Relaxed structures: Fm-3m Pt(110) on Pnma CaTiO3(010)

8 cells of Pt(110) on 3 of CaTiO3(010), with [1-10] along [100]; the film is strained by +2.2% and −2.2% in the plane and +0.1% along its normal. The learned potential PET-MAD placed the film on the substrate, for up to three pairs of terminations. DFT then relaxed up to 6 Å on each side of the interface, with the rest of the substrate held and the rest of the film rigid, and the same atoms of each slab alone.

The interface (Ca30O90Pt72Ti30), relaxed in r2SCAN+rVV10:
222
Lattice="0 5.4441 0 -16.0876 0 0 0 0 43.2" pbc="T T F"
O -13.061 2.587 6.569
O -7.698 2.587 6.569
O -2.336 2.587 6.569
O -11.067 5.307 6.568
O -5.704 5.307 6.568
O -0.342 5.307 6.568
Ca -13.314 0.259 6.778
Ca -7.951 0.259 6.778
Ca -2.589 0.259 6.778
Ca -10.811 2.984 6.779
Ca -5.448 2.984 6.779
Ca -0.086 2.984 6.779
O -14.991 1.595 8.185
O -9.629 1.595 8.185
O -4.266 1.595 8.185
O -14.5 4.319 8.184
O -9.137 4.319 8.184
O -3.775 4.319 8.184
Ti -16.085 0.055 8.42
Ti -10.722 0.055 8.42
Ti -5.36 0.055 8.42
Ti -13.406 2.776 8.419
Ti -8.043 2.776 8.419
Ti -2.681 2.776 8.419
O -12.312 1.091 8.733
O -6.95 1.091 8.733
O -1.587 1.091 8.733
O -11.817 3.814 8.732
O -6.455 3.814 8.732
O -1.092 3.814 8.732
O -15.691 0.098 10.38
O -10.329 0.098 10.38
O -4.966 0.098 10.38
Ca -10.751 2.506 10.405
Ca -5.388 2.506 10.405
Ca -0.026 2.506 10.405
O -13.802 2.821 10.38
O -8.439 2.821 10.38
O -3.077 2.821 10.38
Ca -13.379 5.226 10.405
Ca -8.017 5.226 10.405
Ca -2.654 5.226 10.405
O -12.284 1.143 11.963
O -6.922 1.143 11.963
O -1.559 1.143 11.963
O -11.847 3.865 11.963
O -6.485 3.865 11.963
O -1.122 3.865 11.963
Ti -10.725 0 12.267
Ti -5.362 0 12.267
Ti 0 0 12.267
Ti -13.406 2.722 12.267
Ti -8.044 2.722 12.267
Ti -2.681 2.722 12.267
O -14.966 1.579 12.571
O -9.603 1.579 12.571
O -4.24 1.579 12.571
O -14.528 4.302 12.571
O -9.166 4.302 12.571
O -3.803 4.302 12.571
Ca -13.45 0.225 14.172
Ca -8.088 0.225 14.172
Ca -2.725 0.225 14.172
O -12.998 2.623 14.172
O -7.636 2.623 14.172
O -2.273 2.623 14.172
Ca -16.044 2.947 14.172
Ca -10.681 2.947 14.172
Ca -5.319 2.947 14.172
O -11.133 5.345 14.172
O -5.771 5.345 14.172
O -0.408 5.345 14.172
O -14.966 1.579 15.773
O -9.603 1.579 15.773
O -4.24 1.579 15.773
O -14.528 4.302 15.773
O -9.166 4.302 15.773
O -3.803 4.302 15.773
Ti -10.725 0 16.077
Ti -5.362 0 16.077
Ti 0 0 16.077
Ti -13.406 2.722 16.077
Ti -8.044 2.722 16.077
Ti -2.681 2.722 16.077
O -12.284 1.143 16.381
O -6.922 1.143 16.381
O -1.559 1.143 16.381
O -11.847 3.865 16.381
O -6.485 3.865 16.381
O -1.122 3.865 16.381
O -15.679 0.099 17.982
O -10.317 0.099 17.982
O -4.954 0.099 17.982
Ca -10.769 2.497 17.982
Ca -5.406 2.497 17.982
Ca -0.044 2.497 17.982
O -13.814 2.821 17.982
O -8.452 2.821 17.982
O -3.089 2.821 17.982
Ca -13.362 5.219 17.982
Ca -8 5.219 17.982
Ca -2.637 5.219 17.982
O -6.915 1.165 19.549
O -6.493 3.888 19.549
O -1.55 1.138 19.585
O -12.294 1.178 19.571
O -11.858 3.861 19.585
O -1.113 3.9 19.571
Ti -13.432 2.668 19.895
Ti -8.063 2.689 19.86
Ti -2.671 2.682 19.869
Ti -16.062 5.391 19.895
Ti -10.737 5.404 19.869
Ti -5.344 5.411 19.859
O -14.988 1.611 20.209
O -9.609 1.58 20.163
O -4.212 1.586 20.167
O -14.507 4.333 20.21
O -9.195 4.308 20.166
O -3.799 4.302 20.163
Ca -8.043 0.203 21.724
O -7.617 2.649 21.725
O -2.177 2.643 21.749
Ca -5.365 2.925 21.723
O -11.231 5.366 21.749
O -5.791 5.371 21.724
Ca -2.673 0.178 21.762
Ca -10.736 2.9 21.763
O -13.096 2.63 21.88
O -0.314 5.353 21.88
Ca -13.529 0.143 21.976
Ca -15.966 2.866 21.973
O -9.469 1.495 23.163
O -4.202 1.488 23.177
O -9.208 4.209 23.177
O -3.94 4.217 23.162
Ti -10.588 0.039 23.533
Ti -2.821 2.761 23.532
Ti -5.345 0.047 23.581
O -14.851 1.417 23.608
Ti -8.064 2.769 23.582
O -14.648 4.138 23.608
O -6.897 1.169 23.743
O -6.512 3.892 23.744
Ti -13.241 2.713 23.821
Ti -0.17 5.436 23.821
O -1.623 1.182 23.906
O -11.789 3.905 23.905
O -12.074 1.219 23.983
O -1.336 3.94 23.983
Pt -14.785 1.364 25.723
Pt -14.718 4.086 25.723
Pt -6.703 1.211 25.79
Pt -10.864 1.284 25.815
Pt -2.601 1.265 25.789
Pt -6.713 3.933 25.79
Pt -10.815 3.987 25.79
Pt -2.552 4.006 25.815
Pt -8.772 2.61 26.968
Pt -4.623 2.619 27.007
Pt -8.793 5.341 27.007
Pt -4.644 5.332 26.967
Pt -12.794 2.675 27.094
Pt -0.65 2.671 27.125
Pt -12.766 5.393 27.126
Pt -0.623 5.397 27.093
Pt -14.754 1.318 28.431
Pt -6.701 1.267 28.385
Pt -14.751 4.04 28.431
Pt -6.716 3.989 28.385
Pt -10.722 1.291 28.504
Pt -2.692 1.285 28.481
Pt -10.724 4.008 28.481
Pt -2.695 4.013 28.505
Pt -8.692 2.653 29.817
Pt -4.729 2.651 29.836
Pt -8.688 5.373 29.836
Pt -4.726 5.375 29.817
Pt -12.746 2.667 29.862
Pt -0.666 2.666 29.879
Pt -12.752 5.388 29.88
Pt -0.672 5.389 29.862
Pt -14.753 1.3 31.233
Pt -10.731 1.3 31.233
Pt -6.709 1.3 31.233
Pt -2.687 1.3 31.233
Pt -14.753 4.022 31.233
Pt -10.731 4.022 31.233
Pt -6.709 4.022 31.233
Pt -2.687 4.022 31.233
Pt -12.742 2.66 32.597
Pt -8.72 2.66 32.597
Pt -4.698 2.66 32.597
Pt -0.676 2.66 32.597
Pt -12.742 5.382 32.597
Pt -8.72 5.382 32.597
Pt -4.698 5.382 32.597
Pt -0.676 5.382 32.597
Pt -14.751 1.297 33.972
Pt -10.729 1.297 33.972
Pt -6.707 1.297 33.972
Pt -2.686 1.297 33.972
Pt -14.751 4.019 33.972
Pt -10.729 4.019 33.972
Pt -6.707 4.019 33.972
Pt -2.686 4.019 33.972
Pt -12.736 2.654 35.483
Pt -8.715 2.654 35.483
Pt -4.693 2.654 35.483
Pt -0.671 2.654 35.483
Pt -12.736 5.376 35.483
Pt -8.715 5.376 35.483
Pt -4.693 5.376 35.483
Pt -0.671 5.376 35.483
Pt -14.746 1.291 36.64
Pt -10.724 1.291 36.64
Pt -6.702 1.291 36.64
Pt -2.68 1.291 36.64
Pt -14.746 4.013 36.64
Pt -10.724 4.013 36.64
Pt -6.702 4.013 36.64
Pt -2.68 4.013 36.64

The strained slab of Fm-3m Pt(110) alone (Pt72), relaxed in r2SCAN+rVV10:
72
Lattice="0 5.4441 0 -16.0876 0 0 0 0 24" pbc="T T F"
Pt -14.75 1.286 6.611
Pt -10.729 1.287 6.61
Pt -6.707 1.287 6.61
Pt -2.686 1.287 6.611
Pt -14.75 4.009 6.611
Pt -10.729 4.009 6.61
Pt -6.707 4.008 6.61
Pt -2.686 4.009 6.611
Pt -12.74 2.651 7.751
Pt -8.719 2.651 7.752
Pt -4.697 2.651 7.753
Pt -0.675 2.651 7.75
Pt -12.74 5.373 7.754
Pt -8.719 5.373 7.751
Pt -4.698 5.373 7.751
Pt -0.675 5.373 7.751
Pt -14.754 1.303 9.277
Pt -10.732 1.303 9.277
Pt -6.71 1.303 9.277
Pt -2.688 1.303 9.277
Pt -14.754 4.025 9.277
Pt -10.732 4.025 9.277
Pt -6.71 4.025 9.277
Pt -2.688 4.025 9.277
Pt -12.743 2.669 10.611
Pt -8.722 2.669 10.611
Pt -4.7 2.669 10.611
Pt -0.678 2.669 10.61
Pt -12.743 5.391 10.611
Pt -8.721 5.391 10.61
Pt -4.7 5.391 10.611
Pt -0.678 5.391 10.61
Pt -14.754 1.309 12.007
Pt -10.732 1.309 12.007
Pt -6.711 1.309 12.007
Pt -2.689 1.309 12.007
Pt -14.754 4.031 12.007
Pt -10.732 4.031 12.007
Pt -6.711 4.031 12.007
Pt -2.689 4.031 12.007
Pt -12.743 2.669 13.372
Pt -8.721 2.669 13.372
Pt -4.699 2.669 13.372
Pt -0.678 2.669 13.372
Pt -12.743 5.391 13.372
Pt -8.721 5.391 13.372
Pt -4.699 5.391 13.372
Pt -0.678 5.391 13.372
Pt -14.753 1.306 14.746
Pt -10.731 1.306 14.746
Pt -6.709 1.306 14.746
Pt -2.687 1.306 14.746
Pt -14.753 4.028 14.746
Pt -10.731 4.028 14.746
Pt -6.709 4.028 14.746
Pt -2.687 4.028 14.746
Pt -12.738 2.663 16.257
Pt -8.716 2.663 16.257
Pt -4.694 2.663 16.257
Pt -0.672 2.663 16.257
Pt -12.738 5.385 16.257
Pt -8.716 5.385 16.257
Pt -4.694 5.385 16.257
Pt -0.672 5.385 16.257
Pt -14.748 1.3 17.414
Pt -10.726 1.3 17.414
Pt -6.704 1.3 17.414
Pt -2.682 1.3 17.414
Pt -14.748 4.022 17.414
Pt -10.726 4.022 17.414
Pt -6.704 4.022 17.414
Pt -2.682 4.022 17.414

The interface (Ca30O90Pt72Ti30), relaxed in r2SCAN+rVV10:
222
Lattice="0 5.4441 0 -16.0876 0 0 0 0 44.8" pbc="T T F"
O -12.238 1.16 7.203
O -6.876 1.16 7.203
O -1.513 1.16 7.203
O -11.89 3.883 7.2
O -6.528 3.883 7.2
O -1.165 3.883 7.2
Ti -10.825 0.09 7.558
Ti -5.463 0.09 7.558
Ti -0.1 0.09 7.558
Ti -13.305 2.813 7.558
Ti -7.942 2.813 7.558
Ti -2.58 2.813 7.558
O -14.882 1.425 7.724
O -9.52 1.425 7.724
O -4.157 1.425 7.724
O -14.608 4.148 7.726
O -9.246 4.148 7.726
O -3.884 4.148 7.726
Ca -13.496 0.178 9.227
Ca -8.133 0.178 9.227
Ca -2.771 0.178 9.227
Ca -15.996 2.899 9.228
Ca -10.633 2.899 9.228
Ca -5.271 2.899 9.228
O -12.972 2.633 9.364
O -7.61 2.633 9.364
O -2.247 2.633 9.364
O -11.156 5.353 9.364
O -5.794 5.353 9.364
O -0.431 5.353 9.364
O -14.957 1.59 10.94
O -9.594 1.59 10.94
O -4.232 1.59 10.94
O -14.535 4.312 10.941
O -9.172 4.312 10.941
O -3.81 4.312 10.941
Ti -13.419 2.653 11.279
Ti -8.056 2.653 11.279
Ti -2.694 2.653 11.279
Ti -16.074 5.375 11.281
Ti -10.712 5.375 11.281
Ti -5.349 5.375 11.281
O -12.274 1.172 11.583
O -6.912 1.172 11.583
O -1.549 1.172 11.583
O -11.855 3.894 11.583
O -6.492 3.894 11.583
O -1.13 3.894 11.583
O -15.679 0.099 13.15
O -10.317 0.099 13.15
O -4.954 0.099 13.15
Ca -10.769 2.497 13.15
Ca -5.406 2.497 13.15
Ca -0.044 2.497 13.15
O -13.814 2.821 13.15
O -8.452 2.821 13.15
O -3.089 2.821 13.15
Ca -13.362 5.219 13.15
Ca -8 5.219 13.15
Ca -2.637 5.219 13.15
O -12.284 1.143 14.751
O -6.922 1.143 14.751
O -1.559 1.143 14.751
O -11.847 3.865 14.751
O -6.485 3.865 14.751
O -1.122 3.865 14.751
Ti -10.725 0 15.055
Ti -5.362 0 15.055
Ti 0 0 15.055
Ti -13.406 2.722 15.055
Ti -8.044 2.722 15.055
Ti -2.681 2.722 15.055
O -14.966 1.579 15.359
O -9.603 1.579 15.359
O -4.24 1.579 15.359
O -14.528 4.302 15.359
O -9.166 4.302 15.359
O -3.803 4.302 15.359
Ca -13.45 0.225 16.96
Ca -8.088 0.225 16.96
Ca -2.725 0.225 16.96
O -12.998 2.623 16.96
O -7.636 2.623 16.96
O -2.273 2.623 16.96
Ca -16.044 2.947 16.96
Ca -10.681 2.947 16.96
Ca -5.319 2.947 16.96
O -11.133 5.345 16.96
O -5.771 5.345 16.96
O -0.408 5.345 16.96
O -14.966 1.579 18.561
O -9.603 1.579 18.561
O -4.24 1.579 18.561
O -14.528 4.302 18.561
O -9.166 4.302 18.561
O -3.803 4.302 18.561
Ti -10.725 0 18.865
Ti -5.362 0 18.865
Ti 0 0 18.865
Ti -13.406 2.722 18.865
Ti -8.044 2.722 18.865
Ti -2.681 2.722 18.865
O -12.284 1.143 19.169
O -6.922 1.143 19.169
O -1.559 1.143 19.169
O -11.847 3.865 19.169
O -6.485 3.865 19.169
O -1.122 3.865 19.169
O -4.942 0.103 20.719
Ca -10.791 2.48 20.735
Ca -5.389 2.486 20.714
O -8.482 2.83 20.747
Ca -13.343 5.188 20.745
Ca -8.038 5.23 20.709
O -15.673 0.102 20.798
O -10.348 0.097 20.76
Ca -0.014 2.529 20.77
O -13.79 2.815 20.783
O -3.071 2.811 20.771
Ca -2.643 5.243 20.768
O -6.965 1.132 22.303
O -6.484 3.829 22.33
O -12.317 1.082 22.36
O -11.807 3.823 22.359
O -1.148 3.902 22.418
O -1.507 1.199 22.48
Ti -8.014 2.763 22.596
Ti -16.027 0.022 22.686
Ti -10.766 0.043 22.701
Ti -5.38 0.055 22.698
Ti -2.783 2.772 22.688
Ti -13.302 2.745 22.787
O -9.624 1.563 22.916
O -4.318 1.657 22.897
O -9.159 4.302 22.91
O -3.776 4.368 22.907
O -14.908 1.549 23.046
O -14.498 4.26 23.006
Ca -8.03 0.278 24.282
Ca -0.185 2.9 24.295
Ca -2.57 0.223 24.388
Ca -10.438 3.036 24.446
O -5.791 5.323 24.441
Ca -13.48 0.272 24.531
Ca -5.456 3.025 24.515
O -12.756 2.546 24.616
O -7.755 2.605 24.553
O -2.518 2.595 24.639
O -11.126 5.287 24.593
O -0.314 5.271 24.624
Pt -3.475 2.45 26.576
Pt -15.773 5.162 26.602
Pt -7.714 2.443 26.66
Pt -11.994 2.45 26.661
Pt -11.601 5.182 26.656
Pt -15.728 2.407 26.9
Pt -7.671 5.131 26.932
Pt -3.681 5.142 26.854
Pt -9.709 1.08 27.942
Pt -5.641 1.088 27.903
Pt -9.733 3.76 27.935
Pt -5.638 3.761 27.925
Pt -13.78 1.023 27.984
Pt -1.655 1.048 28.011
Pt -13.799 3.818 27.98
Pt -1.635 3.795 28.014
Pt -11.739 2.408 29.302
Pt -7.698 2.406 29.305
Pt -3.682 2.406 29.333
Pt -11.731 5.13 29.3
Pt -15.749 5.133 29.377
Pt -3.683 5.129 29.515
Pt -15.758 2.409 29.553
Pt -7.723 5.128 29.556
Pt -13.707 1.033 30.786
Pt -1.684 1.041 30.815
Pt -9.754 1.054 30.778
Pt -5.704 1.061 30.774
Pt -5.704 3.743 30.776
Pt -13.706 3.774 30.788
Pt -9.757 3.753 30.775
Pt -1.687 3.766 30.817
Pt -15.757 2.403 32.187
Pt -11.735 2.403 32.187
Pt -7.713 2.403 32.187
Pt -3.691 2.403 32.187
Pt -15.757 5.125 32.187
Pt -11.735 5.125 32.187
Pt -7.713 5.125 32.187
Pt -3.691 5.125 32.187
Pt -13.746 1.04 33.551
Pt -9.724 1.04 33.551
Pt -5.702 1.04 33.551
Pt -1.68 1.04 33.551
Pt -13.746 3.763 33.551
Pt -9.724 3.763 33.551
Pt -5.702 3.763 33.551
Pt -1.68 3.763 33.551
Pt -15.755 2.4 34.925
Pt -11.733 2.4 34.925
Pt -7.711 2.4 34.925
Pt -3.69 2.4 34.925
Pt -15.755 5.122 34.925
Pt -11.733 5.122 34.925
Pt -7.711 5.122 34.925
Pt -3.69 5.122 34.925
Pt -13.741 1.035 36.437
Pt -9.719 1.035 36.437
Pt -5.697 1.035 36.437
Pt -1.675 1.035 36.437
Pt -13.741 3.757 36.437
Pt -9.719 3.757 36.437
Pt -5.697 3.757 36.437
Pt -1.675 3.757 36.437
Pt -15.75 2.394 37.594
Pt -11.728 2.394 37.594
Pt -7.706 2.394 37.594
Pt -3.684 2.394 37.594
Pt -15.75 5.116 37.594
Pt -11.728 5.116 37.594
Pt -7.706 5.116 37.594
Pt -3.684 5.116 37.594
